Relaxed point defects in Se2O5 (P21/c)

Each is one defect in a periodic cell, named by the atoms that it adds and removes. Nearby atoms may have rearranged, and its site needn't be the most stable one. Unless it was free, the lattice is the bulk crystal's, which may come from another functional.

C in place of one O atom (CO79Se32), loosely relaxed in r2SCAN+rVV10:
112
Lattice="8.9885 -6.9557 -0.0303 8.9885 6.9557 -0.0303 -0.5154 0 13.5801" pbc="T T T"
O 5.703 0.83 0.383
O 13.884 1.652 0.395
O 9.854 1.318 0.494
Se 7.496 -5.738 1.195
O 4.205 2.894 1.312
C 10.461 -4.671 1.406
Se 4.796 1.422 1.59
Se 8.851 1.549 1.747
O 7.791 2.769 1.702
O 9.818 -1.713 1.805
Se 8.218 -1.631 1.768
Se 12.791 -1.558 1.776
O 14.379 -1.334 1.821
O 17.764 0.087 1.779
Se 13.047 1.635 1.784
O 9.922 4.746 1.806
Se 8.397 5.234 1.794
O 7.894 -4.358 1.937
O 5.289 -1.8 1.93
Se 3.703 -1.586 1.865
O 12.093 0.208 1.939
O 3.479 0.323 1.873
O 7.829 0.162 1.962
O 12.102 2.903 2.086
O 10.768 -4.438 2.473
O 14.257 1.433 3.001
O 5.655 1.345 3.075
O 9.835 1.553 3.138
O 12.303 -1.913 3.57
O 7.695 -1.802 3.653
O 3.194 -1.678 3.69
O 7.867 5.287 3.852
O 5.237 -3.31 4.496
O 9.751 -3.234 4.609
O 5.403 3.622 4.558
O 3.429 1.691 4.73
Se 5.02 1.759 4.847
O 9.829 3.715 4.827
Se 13.927 1.798 4.875
O 7.777 -5.193 5.033
Se 9.378 -5.064 5.045
Se 4.27 -1.979 5.013
Se 13.334 -2.036 4.954
Se 8.738 -1.906 4.991
O 12.335 1.67 4.958
O 7.805 1.83 5.018
Se 9.405 1.885 5.013
O 14.262 -0.73 5.143
O 5.259 -0.726 5.242
O 9.703 -0.624 5.182
Se 8.828 5.082 5.199
O 0.849 -0.653 5.539
O 3.297 -2.416 6.233
O 12.323 -2.439 6.155
O 7.735 -2.283 6.228
O 7.799 4.693 6.449
O 9.865 -4.727 6.747
O 14.199 2.49 7.136
O 5.083 2.343 7.219
O 9.611 2.342 7.274
O 8.118 -6.395 7.987
O 12.289 0.732 8.131
Se 13.198 2.045 8.338
Se 9.131 -5.175 8.351
O 3.12 0.736 8.383
O 7.631 0.699 8.351
O 7.855 -3.868 8.453
Se 8.064 -2.102 8.468
O 9.653 -1.851 8.476
Se 12.461 -1.779 8.536
Se 4.114 2.015 8.473
Se 8.592 1.976 8.498
Se 3.466 -1.763 8.558
O 14.061 -1.768 8.597
O 5.061 -1.646 8.598
O 9.677 5.122 8.612
Se 8.082 5.164 8.551
O 12.03 -3.636 8.814
O 12.149 3.311 8.822
O 7.604 3.345 8.88
O 14.281 1.864 9.689
O 9.671 1.849 9.835
O 5.176 1.939 9.814
O 11.95 -1.421 10.334
O 2.948 -1.465 10.375
O 7.576 -1.883 10.475
O 7.668 5.627 10.598
O 8.483 -5.28 10.723
O 5.15 -0.217 11.337
O 12.08 1.677 11.308
O 14.128 -0.178 11.421
O 9.541 -0.282 11.478
Se 13.672 1.67 11.456
O 4.993 -2.847 11.617
Se 4.736 1.596 11.649
O 7.575 1.656 11.614
O 13.902 -2.805 11.738
Se 4.069 -1.524 11.684
Se 13.009 -1.468 11.699
O 3.131 1.61 11.695
Se 9.174 1.555 11.651
Se 8.505 -1.629 11.846
O 9.516 4.053 11.945
Se 8.533 5.333 11.991
Se 9.134 -5.396 12.194
O 9.514 -2.85 12.192
O 0.594 -0.274 12.329
O 7.541 -5.494 13.042
O 3.179 -1.261 13.002
O 12.066 -1.097 12.963
O 7.48 -1.205 13.053
O 7.427 5.342 13.235

C in place of one O atom (CO79Se32, charge +2), loosely relaxed in r2SCAN+rVV10:
112
Lattice="8.9885 -6.9557 -0.0303 8.9885 6.9557 -0.0303 -0.5154 0 13.5801" pbc="T T T"
O 5.472 1.305 0.414
O 9.939 1.204 0.462
O 14.394 1.384 0.491
O 9.887 -5.323 0.632
Se 8.278 5.422 1.453
Se 12.75 -1.577 1.613
O 14.349 -1.584 1.626
Se 3.707 -1.516 1.626
Se 4.46 1.557 1.647
O 8.044 2.886 1.645
O 9.872 5.401 1.552
O 12.553 -4.061 1.674
O 5.3 -1.57 1.737
Se 8.914 1.53 1.669
Se 13.382 1.531 1.742
O 12.266 0.219 1.841
O 3.282 0.283 1.759
O 16.777 0.25 1.759
Se 8.921 -5.412 1.917
Se 8.162 -1.573 1.89
O 7.763 0.273 1.913
O 12.49 2.854 1.922
O 9.755 -1.623 2.074
O 8.033 -4.132 2.338
O 5.427 1.342 3.058
O 14.44 1.281 3.107
O 9.926 1.445 3.092
O 9.979 -5.876 3.224
O 12.382 -1.737 3.613
O 3.144 -1.579 3.631
O 7.882 5.29 3.644
O 7.57 -1.507 3.693
O 5.27 -2.987 4.408
O 5.524 3.705 4.46
O 9.859 3.658 4.627
Se 7.151 -2.88 4.715
O 7.836 1.745 4.834
O 3.391 1.87 4.832
Se 13.467 -2.024 4.857
O 12.362 1.166 4.909
Se 13.96 1.18 4.906
Se 4.982 1.706 4.862
Se 9.434 1.79 4.854
Se 4.134 -1.783 4.965
O 14.499 -0.649 5.011
Se 8.742 4.92 4.981
Se 9.577 -5.861 5.051
O 7.977 -5.729 5.07
C 9.965 -2.866 5.066
O 10.17 -1.792 5.342
O 0.893 -0.772 5.343
O 5.026 -0.454 5.347
O 3.304 -2.427 6.194
O 12.653 -2.26 6.221
O 7.237 -2.171 6.162
O 7.827 4.626 6.272
O 14.105 2.056 7.237
O 5.222 2.291 7.191
O 9.62 2.274 7.24
O 9.653 -4.922 7.33
O 3.304 0.65 8.362
Se 4.225 1.972 8.432
O 9.559 -1.85 8.499
O 7.761 0.653 8.548
Se 13.138 1.926 8.528
Se 8.668 1.983 8.52
Se 8.651 -5.018 8.598
O 7.533 -3.715 8.635
Se 3.515 -1.869 8.62
Se 7.961 -1.864 8.587
O 12.118 -3.687 8.703
O 5.114 -1.856 8.66
Se 12.545 -1.836 8.665
O 12.187 0.629 8.657
O 12.057 3.262 8.691
Se 8.009 5.118 8.728
O 9.61 5.151 8.747
O 14.142 -1.782 8.77
O 16.723 0.624 8.75
O 7.575 3.281 8.81
O 5.263 1.995 9.813
O 9.748 2.071 9.874
O 14.195 2.083 9.889
O 9.699 -4.764 9.963
O 7.545 -1.757 10.441
O 11.99 -1.668 10.47
O 3.02 -1.644 10.468
O 7.529 5.281 10.567
O 9.603 -0.185 11.275
O 5.129 -0.174 11.372
O 14.067 -0.138 11.395
O 0.589 -0.086 11.502
Se 4.761 1.716 11.608
Se 9.257 1.704 11.642
O 3.163 1.794 11.586
O 7.66 1.8 11.624
O 7.627 -4.956 11.745
Se 9.223 -5.002 11.746
O 12.111 1.844 11.665
Se 13.709 1.764 11.675
Se 4.093 -1.467 11.796
Se 8.593 -1.472 11.773
Se 13.063 -1.457 11.805
Se 8.653 5.53 11.845
O 5.029 -2.76 12.046
O 9.595 -2.752 11.998
O 5.016 4.212 12.075
O 9.558 4.231 12.145
O 7.622 -1.075 12.997
O 3.082 -1.032 13.012
O 12.033 -1.04 13.013
O 7.556 5.91 13.064

C in place of one O atom (CO79Se32, charge +4), loosely relaxed in r2SCAN+rVV10:
112
Lattice="8.9885 -6.9557 -0.0303 8.9885 6.9557 -0.0303 -0.5154 0 13.5801" pbc="T T T"
O 9.838 -5.943 0.361
O 5.367 1.049 0.429
O 14.452 1.099 0.416
O 9.896 1.018 0.457
O 7.886 2.758 1.327
O 12.343 -4.264 1.375
O 8.038 -4.164 1.506
Se 12.711 -1.638 1.472
O 12.47 2.75 1.467
Se 8.879 -5.531 1.608
Se 4.374 1.465 1.644
Se 8.845 1.5 1.607
Se 13.441 1.477 1.638
O 14.286 -1.815 1.652
O 9.758 5.11 1.72
Se 8.17 5.226 1.652
O 5.442 -1.755 1.908
Se 3.827 -1.709 1.869
Se 7.946 -1.595 1.934
O 12.372 0.125 1.949
O 16.832 0.138 2.027
O 3.41 0.114 2.147
O 7.74 0.215 2.059
O 9.73 -1.61 2.157
O 9.993 -5.429 2.963
O 14.443 1.545 3.016
O 5.427 1.702 2.99
O 9.883 1.704 2.957
O 7.641 4.859 3.524
O 3.342 -2.075 3.638
O 12.025 -2.102 3.565
O 7.869 -1.884 3.643
Se 9.738 -1.953 4.002
O 0.835 -0.73 4.564
Se 9.605 -5.834 4.722
O 9.956 -0.523 4.742
O 5.221 3.707 4.726
O 5.472 -3.33 4.781
O 7.85 1.584 4.819
O 3.323 1.722 4.796
Se 9.437 1.675 4.799
Se 4.923 1.856 4.818
O 12.32 1.894 4.819
O 8.034 -5.572 4.905
Se 13.916 1.816 4.874
O 9.753 3.705 4.908
Se 8.676 4.966 4.853
Se 4.398 -1.991 5.014
Se 13.008 -2.027 4.961
O 5.336 -0.68 4.992
O 13.883 -0.68 5.064
O 12.031 -2.416 6.212
O 7.783 5.234 6.168
O 8.447 -2.651 6.261
O 3.391 -2.232 6.262
C 9.079 -3.506 6.773
O 9.705 -4.362 7.25
O 9.651 1.819 7.265
O 14.226 2.249 7.256
O 5.1 2.286 7.284
O 3.167 0.698 8.524
O 12.282 0.67 8.514
Se 4.107 2.008 8.526
Se 13.223 1.978 8.501
O 7.645 3.279 8.536
O 9.647 5.186 8.546
Se 3.546 -1.829 8.636
Se 12.48 -1.806 8.582
O 14.079 -1.804 8.566
O 16.664 0.651 8.612
Se 8.769 1.987 8.595
Se 8.055 5.132 8.585
O 5.143 -1.749 8.709
O 9.51 -1.243 8.715
O 12.126 3.288 8.73
O 12.025 -3.619 8.794
Se 7.914 -1.123 8.774
O 7.595 0.774 8.848
O 7.612 -3.583 9.043
Se 8.075 -5.032 9.525
O 9.818 -5.044 9.914
O 14.251 2.039 9.899
O 5.132 2.068 9.934
O 9.748 2.156 9.937
O 3.009 -1.666 10.492
O 12 -1.557 10.481
O 7.436 -1.274 10.536
O 7.636 5.299 10.484
O 7.855 -5.284 11.288
O 5.03 -0.117 11.379
O 14.105 -0.128 11.438
O 0.788 -0.186 11.482
O 9.662 -0.087 11.5
O 2.996 1.715 11.633
Se 9.684 -5.389 11.688
Se 4.63 1.657 11.681
Se 13.724 1.743 11.736
O 12.13 1.832 11.686
O 9.444 -2.755 11.775
Se 4.048 -1.494 11.839
Se 8.587 -1.397 11.844
Se 13.065 -1.441 11.793
O 7.672 1.811 11.8
Se 9.265 1.723 11.87
Se 8.599 5.46 11.875
O 5.096 -2.713 12.003
O 13.976 -2.738 12.062
O 9.573 4.226 12.18
O 12.035 -1.021 13.04
O 7.557 5.98 13.007
O 3.085 -1.111 13.083
O 7.667 -1.101 13.138

C in place of one O atom (CO79Se32, charge -1, atomic moments summing to 0.9 μB), loosely relaxed in r2SCAN+rVV10:
112
Lattice="8.9885 -6.9557 -0.0303 8.9885 6.9557 -0.0303 -0.5154 0 13.5801" pbc="T T T"
O 14.324 0.942 0.421
O 9.881 -6.095 0.454
O 5.567 0.736 0.496
O 9.981 1.174 0.506
O 3.521 2.456 0.967
O 8.042 -4.223 1.276
O 12.422 2.637 1.521
Se 4.577 1.351 1.615
O 7.964 2.776 1.555
Se 9.019 -5.428 1.743
Se 8.28 -1.648 1.711
Se 13.388 1.357 1.68
Se 8.959 1.517 1.714
O 14.307 -1.902 1.765
Se 3.751 -1.757 1.84
O 9.88 -1.776 1.769
Se 12.71 -1.808 1.789
O 9.855 5.178 1.835
Se 8.26 5.331 1.797
O 5.342 -1.945 1.872
O 12.363 0.031 2.137
O 7.938 0.17 2.101
O 16.945 0.204 2.099
O 3.5 0.075 2.171
O 5.343 1.944 2.941
O 10.032 -5.148 2.971
O 14.478 1.535 3
O 9.966 1.643 3.101
O 7.768 -2.034 3.541
O 12.273 -2.202 3.616
O 3.204 -2.123 3.625
O 7.718 4.991 3.591
O 5.398 -3.301 4.705
O 9.83 3.722 4.691
O 9.834 -3.175 4.849
O 12.394 1.772 4.816
Se 13.995 1.811 4.845
O 14.177 -0.655 4.928
O 9.692 -0.561 4.893
O 7.83 1.844 4.897
Se 9.432 1.895 4.93
Se 4.248 -2.046 4.991
Se 13.255 -1.975 5.005
Se 8.718 -1.852 4.961
O 5.101 -0.682 5.029
O 0.727 -0.609 5.004
O 3.3 1.899 4.988
O 5.404 3.686 4.982
Se 8.764 5.05 4.966
O 7.813 -5.036 5.068
Se 4.891 1.887 5.137
Se 9.395 -4.922 5.336
O 3.276 -2.414 6.241
O 7.707 -2.01 6.207
O 7.775 4.789 6.222
O 12.23 -2.15 6.251
O 9.538 -4.319 7.099
O 5.058 2.157 7.13
O 14.173 2.326 7.236
O 9.647 2.573 7.267
O 2.894 0.606 7.834
O 7.894 -6.164 8.171
O 12.199 0.639 8.249
O 7.785 0.863 8.377
Se 3.989 1.71 8.381
Se 13.164 1.915 8.435
Se 3.428 -1.864 8.538
O 5.02 -1.667 8.531
Se 8.66 2.206 8.508
Se 8.926 -4.97 8.617
O 11.93 -3.801 8.58
Se 12.375 -2.02 8.604
Se 8.007 5.389 8.595
O 9.612 5.384 8.561
O 13.975 -1.996 8.718
O 9.636 -1.765 8.702
Se 8.022 -1.859 8.777
O 7.591 3.515 8.847
O 12.165 3.245 8.896
O 7.72 -3.675 8.955
O 14.18 1.722 9.821
O 9.709 2.193 9.875
O 5.581 1.895 10.013
O 3.002 -1.457 10.366
O 7.626 5.799 10.39
O 11.835 -1.878 10.513
O 7.631 -1.483 10.522
O 3.353 1.504 11.257
O 5.278 -0.367 11.404
O 13.928 -0.385 11.401
O 9.619 0.066 11.404
O 0.647 0.236 11.451
O 11.963 1.542 11.514
Se 5.019 1.525 11.552
Se 13.553 1.453 11.603
Se 4.066 -1.541 11.718
Se 9.251 1.825 11.693
O 7.647 1.939 11.742
O 7.334 -5.075 11.807
O 4.849 -2.949 11.806
Se 12.887 -1.699 11.841
O 9.612 4.462 11.797
Se 8.695 5.788 11.766
Se 8.788 -1.425 11.895
C 7.605 -4.013 12.09
O 4.891 4.012 12.117
O 10.202 -4.157 12.208
Se 1.755 1.381 12.735
O 3.109 -1.135 12.97
O 7.635 5.985 12.981
O 11.896 -1.268 13.065
O 7.711 -0.965 13.053

C in place of one O atom (CO79Se32, charge +1, atomic moments summing to 0.7 μB), loosely relaxed in r2SCAN+rVV10:
112
Lattice="8.9885 -6.9557 -0.0303 8.9885 6.9557 -0.0303 -0.5154 0 13.5801" pbc="T T T"
O 9.981 -5.709 0.446
O 9.905 1.068 0.429
O 14.434 1.211 0.407
O 5.389 1.076 0.475
O 7.883 -3.973 1.029
O 7.931 2.831 1.344
Se 8.885 -5.162 1.511
O 12.474 -4.125 1.468
O 12.459 2.846 1.516
O 14.399 -1.681 1.618
Se 12.805 -1.58 1.569
Se 8.877 1.553 1.584
Se 13.441 1.574 1.634
Se 8.27 5.572 1.65
Se 7.906 -1.567 1.701
Se 4.419 1.531 1.689
O 9.67 -1.664 1.849
O 9.858 5.45 1.79
Se 3.703 -1.584 1.914
O 16.857 0.402 1.904
O 5.31 -1.658 1.98
O 7.779 0.239 2.019
O 12.425 0.219 2.013
O 3.337 0.252 2.158
O 9.594 -4.721 2.958
O 5.479 1.65 3.041
O 14.492 1.689 2.999
O 9.889 1.75 2.953
O 7.868 -1.992 3.43
O 12.294 -2 3.437
Se 9.686 -2.019 3.736
O 3.197 -1.875 3.73
O 7.797 5.262 3.872
O 9.923 -0.591 4.442
Se 9.595 -6.232 4.542
O 5.379 -3.205 4.709
O 5.39 3.757 4.674
O 7.809 1.681 4.79
Se 9.406 1.77 4.81
O 3.353 1.906 4.772
O 12.352 1.852 4.751
Se 13.95 1.896 4.813
O 9.759 3.621 4.835
Se 13.272 -1.893 4.858
O 14.202 -0.576 4.88
Se 4.954 1.924 4.854
Se 4.29 -1.917 5.073
O 5.214 -0.599 5.158
Se 8.602 4.835 5.236
O 8.329 -5.523 5.302
O 9.642 6.057 5.762
O 8.659 -2.819 5.938
O 12.237 -2.142 6.076
O 3.323 -2.287 6.32
C 9.557 -3.433 6.397
O 7.617 4.391 6.447
O 10.447 -4.009 6.881
O 14.075 2.309 7.212
O 9.571 2.164 7.263
O 5.028 2.451 7.265
O 3.135 0.742 8.378
O 12.201 0.702 8.5
Se 8.635 1.848 8.542
Se 4.117 2.016 8.529
Se 13.116 2.029 8.486
Se 8.566 -5.446 8.551
O 7.572 -3.907 8.599
O 14.045 -1.713 8.646
O 7.763 0.498 8.58
O 9.529 -2.03 8.744
Se 3.433 -1.801 8.692
Se 12.446 -1.796 8.657
O 5.033 -1.749 8.723
O 12 3.326 8.748
Se 7.921 -2.151 8.778
Se 7.861 4.959 8.795
O 9.46 5.069 8.767
O 7.514 3.118 8.876
O 12.119 -3.63 9.043
O 16.461 0.43 9.054
O 5.227 1.826 9.835
O 14.177 2.151 9.841
O 9.637 -5.068 9.913
O 9.723 1.988 9.892
O 11.959 -1.432 10.433
O 7.517 -2.019 10.628
O 2.966 -1.612 10.561
O 7.456 5.032 10.733
O 9.522 -0.258 11.23
O 14.143 -0.097 11.352
O 0.545 -0.3 11.497
O 5.126 -0.221 11.503
O 3.146 1.692 11.633
O 12.146 1.82 11.641
Se 13.747 1.798 11.647
Se 9.26 -5.271 11.689
Se 4.745 1.631 11.661
Se 9.235 1.636 11.66
O 7.639 1.747 11.652
O 7.668 -5.116 11.76
Se 13.063 -1.353 11.764
Se 8.645 -1.575 11.865
Se 4.009 -1.476 11.915
O 13.897 -2.713 11.956
Se 8.563 5.376 11.972
O 4.95 -2.772 12.149
O 9.672 -2.783 12.168
O 9.486 4.105 12.349
O 12.073 -0.896 12.989
O 7.668 -1.065 13.068
O 3.034 -1.039 13.138
O 7.533 5.887 13.203

C in place of one O atom (CO79Se32, charge +3, atomic moments summing to 0.7 μB), loosely relaxed in r2SCAN+rVV10:
112
Lattice="8.9885 -6.9557 -0.0303 8.9885 6.9557 -0.0303 -0.5154 0 13.5801" pbc="T T T"
O 14.296 1.127 0.412
O 9.896 -5.853 0.466
O 9.867 1.193 0.496
O 5.445 1.253 0.5
O 12.483 2.86 1.596
Se 8.903 -5.515 1.718
O 8.027 -4.167 1.659
O 12.526 -4.117 1.74
Se 3.777 -1.611 1.742
Se 4.437 1.504 1.746
Se 13.399 1.538 1.703
O 7.963 2.799 1.736
O 5.373 -1.648 1.825
Se 8.95 1.521 1.783
Se 8.289 -1.626 1.943
O 3.327 0.205 1.941
Se 8.247 5.252 1.943
O 9.889 -1.698 1.973
Se 12.664 -1.573 2.049
O 14.279 -1.613 2.024
O 12.262 0.246 2.007
O 16.79 0.156 1.97
O 9.845 5.229 1.973
O 7.923 0.198 2.23
O 14.452 1.515 3.045
O 9.982 -5.569 3.075
O 5.482 1.379 3.128
O 10.046 1.584 3.122
O 7.777 -1.962 3.738
O 3.266 -1.802 3.658
O 7.744 5.102 3.77
O 12.255 -1.666 3.862
O 5.387 -3.225 4.633
O 9.926 -3.355 4.663
O 5.325 3.663 4.669
O 9.894 3.707 4.69
O 7.894 -5.318 4.825
Se 9.49 -5.334 4.873
O 3.415 1.439 4.935
Se 5.011 1.441 4.923
O 7.93 1.756 4.888
Se 9.529 1.841 4.912
O 12.411 1.802 4.896
Se 14.007 1.886 4.909
Se 8.906 -2.075 5.034
Se 4.3 -1.936 4.977
Se 13.479 -1.962 5.073
O 5.364 -0.658 5.094
Se 8.812 4.97 5.11
O 0.765 -0.671 5.313
O 9.733 -0.729 5.319
O 14.332 -0.642 5.411
O 7.845 -2.513 6.267
O 12.336 -2.325 6.303
O 3.379 -2.207 6.272
O 7.831 4.586 6.346
O 9.638 -4.77 7.242
O 14.182 2.433 7.207
O 5.227 2.104 7.293
O 9.684 2.539 7.293
O 12.185 0.719 8.12
Se 8.046 -1.928 8.204
Se 12.541 -1.91 8.158
O 9.634 -1.846 8.37
O 14.122 -1.831 8.376
O 7.833 0.747 8.373
O 16.579 0.698 8.374
Se 13.104 2.019 8.357
Se 8.653 -5.032 8.497
O 12.083 -3.654 8.546
Se 4.207 1.954 8.539
Se 8.685 2.101 8.48
Se 7.962 5.304 8.624
Se 3.53 -1.747 8.661
O 5.129 -1.698 8.703
O 3.222 0.682 8.65
O 9.552 5.435 8.69
O 7.615 -3.621 8.752
O 12.091 3.331 8.767
O 7.718 3.352 9.068
O 9.933 1.9 9.816
O 14.093 1.859 9.786
O 9.619 -5.064 9.887
O 5.165 2.172 9.944
O 7.572 -1.321 10.447
O 7.427 5.57 10.449
O 3.018 -1.545 10.478
O 11.625 -2.158 10.781
C 10.667 -2.51 11.324
O 13.51 -0.164 11.312
O 5.075 -0.046 11.45
O 7.854 1.322 11.476
Se 13.55 1.598 11.54
Se 9.747 1.724 11.538
O 0.655 -0.271 11.575
O 9.8 -0.114 11.623
O 11.919 1.942 11.564
O 7.525 -5.446 11.738
Se 8.024 -0.419 11.698
O 9.401 4.047 11.692
Se 9.123 -5.455 11.788
Se 4.099 -1.438 11.816
Se 4.671 1.806 11.756
O 3.071 1.886 11.757
Se 8.512 5.394 11.765
O 9.699 -2.834 11.904
O 5.086 -2.701 11.913
O 5.108 4.26 11.996
Se 13.787 -1.297 12.754
O 3.101 -1.095 13.06
O 7.497 -0.901 13.127
O 7.616 5.653 13.085
